Cs2KRbTe4Se2 (Cm)

Cs2KRbTe4Se2 was modelled from CsRbTe3 (Cmc21; itself a constructed crystal) by replacing 50% of the Rb by K in an ordered pattern, then replacing 33.3% of the Te by Se in an ordered pattern.

Method
Structure relaxed by HSE06 in the program VASP. Relaxed separately: r2SCAN (VASP).

Computing times, on virtual CPUs of a shared AMD EPYC server
Method | k-points | One run
HSE06 (VASP) | 3×3×2 | 5.9 min on 8 CPUs
r2SCAN (VASP) | 4×4×3 | 5.2 min on 2 CPUs
SCAN (VASP) | 4×4×3 | 12 min on 1 CPU
r2SCANh (VASP) | 2×2×2 | 3.7 min on 4 CPUs
One run is the wall time to compute the 10-atom cell from scratch, at fixed geometry with those k-points, plus any analysis of its bands, orbitals and charges, which differs between methods. Semilocal runs correct the energies, forces and stresses of HSE06 (VASP) for a coarse k-mesh, and a single run's time leaves them out.

Spin-orbit coupling is left out of the properties listed below, though the crystal holds Te. The HSE06 k-mesh is coarse, which can put its gap about 0.05 eV off.

Structure
The crystal is monoclinic (Cm). Its primitive cell in JSON:
{"lattice_angstrom": [[4.2896, -5.8934, 0.0127], [4.2896, 5.8934, -0.0127], [0.0, -0.0172, 8.495]], "species": ["K", "Rb", "Se", "Se", "Te", "Te", "Te", "Te", "Cs", "Cs"], "fractional": [[0.5947, 0.4053, 0.7231], [0.4047, 0.5953, 0.2268], [0.701, 0.299, 0.1727], [0.3014, 0.6986, 0.6683], [0.8997, 0.5716, 0.3534], [0.097, 0.4274, 0.8475], [0.4284, 0.1003, 0.3534], [0.5726, 0.903, 0.8475], [0.9169, 0.0831, 0.4915], [0.0835, 0.9165, 0.9924]]}

Properties
Property | Method and value
Band gap (eV) | HSE06 gives 1.29, r2SCAN gives 0.71
Formation energy (eV/atom) | HSE06 gives −0.810, r2SCAN gives −0.871
Volume per atom (Å³) | HSE06 gives 42.95, r2SCAN gives 42.12

In HSE06 the gap is indirect. PBEsol in the program VASP disagrees on the band gap, giving 0.28 eV. The machine-learned potential PET-OMAD-S disagrees on the volume per atom, giving 38.20 Å³.

Stability
At 0 K, the machine-learned potential PET-OMAD-S finds no imaginary vibration in a supercell of 80 atoms. Its HSE06 energy of mixing from Cs2KRbTe6 and Cs2KRbSe6 in the Cm structure is +45 meV/atom.